Relaxed crystal structures

Rb2TiSe2S (P-1), relaxed in r2SCAN+rVV10:
{"group": "P-1", "cell": {"a": 7.038, "b": 7.622, "c": 8.764, "alpha": 73.66, "beta": 69.92, "gamma": 66.66}, "sites": [["Rb", "2i", 0.0852, 0.1919, 0.147], ["Rb", "2i", 0.3445, 0.5523, 0.312], ["Ti", "2i", 0.3733, 0.0542, 0.6767], ["Se", "2i", 0.1655, 0.3688, 0.7274], ["Se", "2i", 0.3822, 0.8237, 0.9157], ["S", "2i", 0.2861, 0.9538, 0.4892]]}

Rb2LiSc3S6 (P-3m1), relaxed in r2SCAN+rVV10:
{"group": "P-3m1", "cell": {"a": 3.78, "c": 21.157}, "sites": [["Li", "1a", 0, 0, 0], ["S", "2d", "1/3", "2/3", 0.0734], ["Sc", "2d", "2/3", "1/3", 0.1405], ["S", "2c", 0, 0, 0.2072], ["Rb", "2d", "1/3", "2/3", 0.3203], ["S", "2d", "2/3", "1/3", 0.4334], ["Sc", "1b", 0, 0, 0.5]]}

RbCaScS3 (P21/m), relaxed in r2SCAN+rVV10:
{"group": "P2_1/m", "cell": {"a": 6.887, "b": 3.904, "c": 10.685, "beta": 90.67}, "sites": [["Rb", "2e", 0.749, 0.25, -0.0064], ["S", "2e", 0.0651, 0.25, 0.2237], ["Ca", "2e", 0.4175, 0.25, 0.3492], ["S", "2e", 0.7743, 0.25, 0.4963], ["Sc", "2e", 0.0885, 0.25, 0.657], ["S", "2e", 0.3966, 0.25, 0.7819]]}

RbCaScS3 (P21/m), relaxed in r2SCANh:
{"group": "P2_1/m", "cell": {"a": 6.919, "b": 3.922, "c": 10.721, "beta": 90.66}, "sites": [["Rb", "2e", 0.7491, 0.25, -0.0058], ["S", "2e", 0.0648, 0.25, 0.2242], ["Ca", "2e", 0.4176, 0.25, 0.3489], ["S", "2e", 0.7752, 0.25, 0.4961], ["Sc", "2e", 0.0885, 0.25, 0.6572], ["S", "2e", 0.396, 0.25, 0.7813]]}

RbCaScS3 (P21/m), relaxed in r2SCAN+rVV10:
{"group": "P2_1/m", "cell": {"a": 7.514, "b": 3.915, "c": 9.62, "beta": 85.96}, "sites": [["Rb", "2e", 0.9252, 0.25, 0.1499], ["Ca", "2e", 0.2516, 0.25, 0.5099], ["Sc", "2e", 0.5797, 0.25, 0.8271], ["S", "2e", 0.3176, 0.25, 0.0214], ["S", "2e", 0.8698, 0.25, 0.6578], ["S", "2e", 0.5607, 0.25, 0.3259]]}

RbMgScS3 (Cmcm), relaxed in r2SCAN+rVV10:
{"group": "Cmcm", "cell": {"a": 3.911, "b": 14.594, "c": 10.246}, "sites": [["Rb", "4c", 0, 0.7384, 0.25], ["Sc", "4a", 0, 0, 0], ["Mg", "4c", 0, 0.4602, 0.25], ["S", "8f", 0, 0.3839, 0.0461], ["S", "4c", 0, 0.0549, 0.25]]}

RbSc2PS2 (P-3m1), relaxed in r2SCAN+rVV10:
{"group": "P-3m1", "cell": {"a": 3.801, "c": 10.639}, "sites": [["Rb", "1a", 0, 0, 0], ["S", "2d", "1/3", "2/3", 0.2246], ["Sc", "2d", "2/3", "1/3", 0.3547], ["P", "1b", 0, 0, 0.5]]}

Rb2LiSc3S6 (R3m), relaxed in r2SCAN+rVV10:
{"group": "R3m", "cell": {"a": 3.798, "c": 64.888}, "sites": [["S", "3a", 0, 0, 0.3333], ["Sc", "3a", 0, 0, 0.6874], ["S", "3a", 0, 0, 0.0429], ["Rb", "3a", 0, 0, 0.4121], ["S", "3a", 0, 0, 0.7835], ["Sc", "3a", 0, 0, 0.138], ["S", "3a", 0, 0, 0.4934], ["Rb", "3a", 0, 0, 0.8625], ["S", "3a", 0, 0, 0.2339], ["Sc", "3a", 0, 0, 0.5885], ["S", "3a", 0, 0, 0.9442], ["Li", "3a", 0, 0, 0.2982]]}

Rb2LiSc3S6 (R-3m), relaxed in r2SCAN+rVV10:
{"group": "R-3m", "cell": {"a": 3.765, "c": 64.248}, "sites": [["Li", "3a", 0, 0, 0], ["S", "6c", 0, 0, 0.6921], ["Sc", "6c", 0, 0, 0.0481], ["S", "6c", 0, 0, 0.4033], ["Rb", "6c", 0, 0, 0.774], ["S", "6c", 0, 0, 0.1446], ["Sc", "3b", 0, 0, 0.5]]}
